Relaxed structures: P21/c Pd7Se2(001) on P-43m Cu3TaSe4(100)

2 cells of Pd7Se2(001) on 2 of Cu3TaSe4(100), with [110] along [011]; the film is strained by +4.8% and +0.9% in the plane and −3.5% along its normal. The learned potential PET-MAD placed the film on the substrate, for up to three pairs of terminations. DFT then relaxed up to 6 Å on each side of the interface, with the rest of the substrate held and the rest of the film rigid, and the same atoms of each slab alone.

The interface (24 Cu, 42 Pd, 44 Se and 8 Ta atoms), relaxed in r2SCAN+rVV10:
118
Lattice="5.6194 5.6194 0 -5.6194 5.6194 0 0 0 50.4" pbc="T T F"
Cu 2.8 2.812 7.674
Se 1.371 1.375 8.803
Se -1.388 4.231 8.766
Se 4.24 4.24 8.801
Se 1.387 7.006 8.762
Ta 2.807 8.429 10.099
Ta 2.806 2.809 10.249
Cu -0.005 2.867 10.2
Cu -2.756 5.614 10.196
Cu 2.743 5.622 10.198
Cu 0 8.363 10.197
Se 1.39 4.224 11.638
Se -1.399 7.009 11.635
Se 4.202 7.028 11.559
Se 1.407 9.823 11.562
Cu -2.81 2.81 12.997
Cu 2.81 2.81 12.997
Se 1.397 1.397 14.394
Se -1.397 4.222 14.394
Se 4.222 4.222 14.394
Se 1.397 7.017 14.394
Ta -2.81 2.81 15.806
Cu 0 2.81 15.806
Ta 2.81 2.81 15.806
Cu -2.81 5.619 15.806
Cu 2.81 5.619 15.806
Cu 0 8.429 15.806
Se -1.397 1.397 17.219
Se -4.222 4.222 17.219
Se 1.397 4.222 17.219
Se -1.397 7.017 17.219
Cu -2.81 2.81 18.616
Cu 2.81 2.81 18.616
Se 1.397 1.397 20.013
Se -1.397 4.222 20.013
Se 4.222 4.222 20.013
Se 1.397 7.017 20.013
Ta -2.81 2.81 21.426
Cu 0 2.81 21.426
Ta 2.81 2.81 21.426
Cu -2.81 5.619 21.426
Cu 2.81 5.619 21.426
Cu 0 8.429 21.426
Se -1.397 1.397 22.838
Se -4.222 4.222 22.838
Se 1.397 4.222 22.838
Se -1.397 7.017 22.838
Cu -2.834 8.396 24.238
Cu 2.791 8.427 24.236
Se -4.178 6.933 25.542
Se 1.302 7.084 25.507
Se -1.431 4.107 25.645
Se -1.462 9.733 25.648
Cu 2.615 5.551 26.715
Cu -0.074 2.565 26.877
Cu -2.764 5.587 26.961
Cu -0.053 8.38 27.035
Ta 2.718 8.336 27.14
Ta 2.703 2.728 27.164
Se 1.12 4.378 28.194
Se 4.19 6.633 28.278
Se 1.251 9.98 28.284
Se -1.359 6.907 28.448
Pd -4.368 6.836 29.111
Pd 1.302 6.833 29.059
Cu -0.707 3.049 29.23
Pd 2.494 3.59 30.044
Pd -3.08 3.526 30.162
Pd 3.496 6.641 30.777
Pd -2.192 6.827 30.834
Se -0.894 10.05 30.837
Se -0.942 4.658 31.005
Pd 0.324 7.938 31.408
Pd 0.319 2.373 31.487
Pd -4.486 5.092 32.029
Pd 1.22 5.079 32.051
Pd -2.085 9.138 32.728
Pd -2.082 3.483 32.778
Se -3.501 7.132 32.988
Se 2.139 7.133 32.966
Pd -1.005 6.227 33.339
Pd 4.592 6.225 33.333
Pd 0.604 3.117 34.098
Pd 0.567 8.724 34.055
Pd -3.433 5.402 34.704
Pd 2.197 5.427 34.729
Se -1.032 4.572 35.165
Se -1.032 10.192 35.165
Pd -2.471 2.49 35.378
Pd -2.471 8.109 35.378
Pd 0.064 1.103 35.931
Pd 0.064 6.723 35.931
Pd 0.825 3.93 36.741
Pd 0.825 9.55 36.741
Pd -2.274 5.353 37.292
Pd 3.345 5.353 37.292
Se -3.728 7.41 37.506
Se 1.892 7.41 37.506
Pd -1.31 2.766 38.006
Pd -1.31 8.385 38.006
Pd 0.036 0.362 38.758
Pd 0.036 5.982 38.758
Pd -3.623 3.743 39.15
Pd 1.996 3.743 39.15
Pd -2.886 6.546 39.595
Pd 2.733 6.546 39.595
Se -0.373 3.916 40.044
Se -0.373 9.536 40.044
Pd 0.688 2.04 41.21
Pd 0.688 7.659 41.21
Pd -2.134 2.905 41.407
Pd -2.134 8.525 41.407
Pd -4.166 4.923 41.532
Pd 1.453 4.923 41.532
Pd -1.315 5.692 41.52
Pd 4.304 5.692 41.52
Se -3.175 6.77 42.735
Se 2.444 6.77 42.735

The strained slab of P21/c Pd7Se2(001) alone (42 Pd and 12 Se atoms), relaxed in r2SCAN+rVV10:
54
Lattice="5.6194 5.6194 0 -5.6194 5.6194 0 0 0 26.88" pbc="T T F"
Pd -4.475 6.023 6.946
Pd 1.144 6.02 6.946
Se -0.534 4.272 7.263
Se -0.532 9.893 7.263
Pd -2.925 3.03 7.844
Pd 2.693 3.032 7.842
Pd -2.088 5.798 8.269
Pd 3.532 5.798 8.269
Pd -0.074 7.877 8.549
Pd -0.073 2.258 8.55
Pd -4.842 4.927 9.35
Pd 0.777 4.927 9.351
Se -3.558 7.138 9.791
Se 2.059 7.135 9.791
Pd -1.933 3.717 10.222
Pd 3.685 3.716 10.222
Pd -1.095 6.494 10.738
Pd 4.524 6.493 10.738
Pd 0.71 3.036 11.277
Pd 0.71 8.656 11.276
Pd -3.517 5.498 11.801
Pd 2.103 5.498 11.803
Se -1.036 4.561 12.381
Se -1.036 10.18 12.381
Pd -2.475 2.478 12.594
Pd -2.475 8.097 12.594
Pd 0.06 1.092 13.147
Pd 0.06 6.711 13.147
Pd 0.821 3.919 13.957
Pd 0.821 9.538 13.957
Pd -2.278 5.341 14.508
Pd 3.341 5.341 14.508
Se -3.732 7.398 14.722
Se 1.887 7.398 14.722
Pd -1.314 2.754 15.222
Pd -1.314 8.374 15.222
Pd 0.032 0.351 15.974
Pd 0.032 5.97 15.974
Pd -3.628 3.732 16.366
Pd 1.992 3.732 16.366
Pd -2.89 6.534 16.811
Pd 2.729 6.534 16.811
Se -0.378 3.905 17.26
Se -0.378 9.524 17.26
Pd 0.684 2.028 18.426
Pd 0.684 7.648 18.426
Pd -2.138 2.893 18.623
Pd -2.138 8.513 18.623
Pd -4.17 4.911 18.748
Pd 1.449 4.911 18.748
Pd -1.319 5.681 18.735
Pd 4.3 5.681 18.735
Se -3.179 6.759 19.951
Se 2.44 6.759 19.951

The interface (24 Cu, 42 Pd, 44 Se and 8 Ta atoms), relaxed in r2SCAN+rVV10:
118
Lattice="5.6194 5.6194 0 -5.6194 5.6194 0 0 0 50.4" pbc="T T F"
Cu 2.8 2.812 7.667
Se 1.371 1.375 8.797
Se -1.388 4.231 8.76
Se 4.24 4.24 8.795
Se 1.387 7.006 8.756
Ta 2.807 8.429 10.093
Ta 2.806 2.809 10.243
Cu -0.005 2.867 10.194
Cu -2.756 5.614 10.19
Cu 2.743 5.622 10.191
Cu 0 8.363 10.191
Se 1.39 4.224 11.632
Se -1.399 7.009 11.629
Se 4.202 7.028 11.553
Se 1.407 9.823 11.556
Cu -2.81 2.81 12.99
Cu 2.81 2.81 12.99
Se 1.397 1.397 14.388
Se -1.397 4.222 14.388
Se 4.222 4.222 14.388
Se 1.397 7.017 14.388
Ta -2.81 2.81 15.8
Cu 0 2.81 15.8
Ta 2.81 2.81 15.8
Cu -2.81 5.619 15.8
Cu 2.81 5.619 15.8
Cu 0 8.429 15.8
Se -1.397 1.397 17.213
Se -4.222 4.222 17.213
Se 1.397 4.222 17.213
Se -1.397 7.017 17.213
Cu -2.81 2.81 18.61
Cu 2.81 2.81 18.61
Se 1.397 1.397 20.007
Se -1.397 4.222 20.007
Se 4.222 4.222 20.007
Se 1.397 7.017 20.007
Ta -2.81 2.81 21.419
Cu 0 2.81 21.419
Ta 2.81 2.81 21.419
Cu -2.81 5.619 21.419
Cu 2.81 5.619 21.419
Cu 0 8.429 21.419
Se -1.397 1.397 22.832
Se -4.222 4.222 22.832
Se 1.397 4.222 22.832
Se -1.397 7.017 22.832
Cu -2.797 2.814 24.227
Cu -2.818 8.419 24.222
Se 1.418 1.438 25.605
Se -1.393 4.164 25.591
Se 1.412 7.071 25.568
Se -1.413 9.796 25.564
Cu 2.751 5.581 26.811
Cu -2.787 5.603 26.881
Cu 0.053 8.495 26.914
Cu 0.031 2.845 26.993
Ta -2.777 2.777 27.115
Ta -2.774 8.394 27.103
Se 4.439 6.71 28.109
Se -1.17 6.836 28.143
Se 1.351 4.347 28.312
Se -4.277 4.354 28.281
Cu -1.133 3.146 29.482
Pd -2.818 6.715 29.91
Pd 2.749 6.689 29.879
Pd -3.334 4.009 30.538
Pd 2.295 4.004 30.564
Se 0.705 1.967 30.828
Se 0.678 7.593 30.834
Pd -0.545 5.189 31.075
Pd 5.123 5.266 31.136
Pd -1.465 2.147 31.982
Pd -1.441 7.75 31.992
Pd -3.776 6.24 32.532
Pd 1.811 6.233 32.518
Se 3.373 4.328 32.737
Se -2.281 4.32 32.761
Pd 0.789 3.361 33.023
Pd 0.795 8.978 33.027
Pd -0.75 5.857 33.86
Pd 4.866 5.874 33.874
Pd -2.497 2.585 34.535
Pd -2.493 8.226 34.524
Se 0.813 1.746 35.012
Se 0.804 7.354 35.019
Pd -3.431 5.252 35.144
Pd 2.188 5.252 35.144
Pd -0.347 3.866 35.697
Pd -0.347 9.485 35.697
Pd -1.107 6.692 36.507
Pd 4.512 6.692 36.507
Pd 1.992 2.496 37.058
Pd 1.992 8.115 37.058
Se -2.174 4.553 37.272
Se 3.446 4.553 37.272
Pd -4.572 5.39 37.687
Pd 1.047 5.39 37.687
Pd -0.407 2.938 38.394
Pd -0.407 8.557 38.394
Pd -2.371 6.611 38.985
Pd 3.248 6.611 38.985
Pd -2.989 3.837 39.462
Pd 2.631 3.837 39.462
Se 0.902 1.525 39.956
Pd -0.317 5.063 40.022
Se 0.902 7.144 39.956
Pd -0.317 10.683 40.022
Pd -1.285 2.393 41.179
Pd -1.285 8.012 41.179
Pd -3.26 5.891 41.545
Pd 2.359 5.891 41.545
Pd 1.288 3.245 41.729
Pd 1.288 8.864 41.729
Pd -0.404 5.574 42.518
Pd 5.215 5.574 42.518
Se -2.209 4.009 42.75
Se 3.41 4.009 42.75

The strained slab of P21/c Pd7Se2(001) alone (42 Pd and 12 Se atoms), relaxed in r2SCAN+rVV10:
54
Lattice="5.6194 5.6194 0 -5.6194 5.6194 0 0 0 26.88" pbc="T T F"
Se -4.299 6.688 6.932
Se 1.322 6.688 6.932
Pd 0.405 4.793 8.108
Pd 0.405 10.413 8.108
Pd -2.424 5.643 8.151
Pd 3.195 5.643 8.152
Pd 2.349 2.798 8.29
Pd 2.349 8.417 8.29
Pd -0.393 7.49 8.55
Pd -0.394 1.871 8.55
Se -1.45 3.835 9.53
Se -1.451 9.454 9.531
Pd -4.023 6.413 10.105
Pd 1.596 6.413 10.105
Pd 0.892 3.628 10.507
Pd 0.892 9.248 10.507
Pd -1.091 5.829 10.936
Pd 4.529 5.829 10.936
Pd -2.383 2.659 11.537
Pd -2.383 8.278 11.538
Se 0.814 1.666 12.22
Se 0.815 7.286 12.22
Pd -3.379 5.192 12.356
Pd 2.24 5.192 12.356
Pd -0.295 3.806 12.91
Pd -0.294 9.425 12.91
Pd -1.055 6.633 13.72
Pd 4.564 6.633 13.72
Pd 2.044 2.436 14.27
Pd 2.044 8.056 14.27
Se -2.122 4.493 14.485
Se 3.498 4.493 14.485
Pd -4.52 5.33 14.899
Pd 1.099 5.33 14.899
Pd -0.354 2.879 15.606
Pd -0.354 8.498 15.606
Pd -2.319 6.552 16.197
Pd 3.301 6.552 16.197
Pd -2.937 3.777 16.674
Pd 2.683 3.777 16.674
Se 0.954 1.465 17.169
Pd -0.265 5.004 17.235
Se 0.954 7.085 17.169
Pd -0.265 10.623 17.235
Pd -1.233 2.333 18.391
Pd -1.233 7.952 18.391
Pd -3.208 5.832 18.757
Pd 2.411 5.832 18.757
Pd 1.34 3.185 18.941
Pd 1.34 8.805 18.941
Pd -0.352 5.515 19.731
Pd 5.267 5.515 19.731
Se -2.157 3.949 19.963
Se 3.462 3.949 19.963
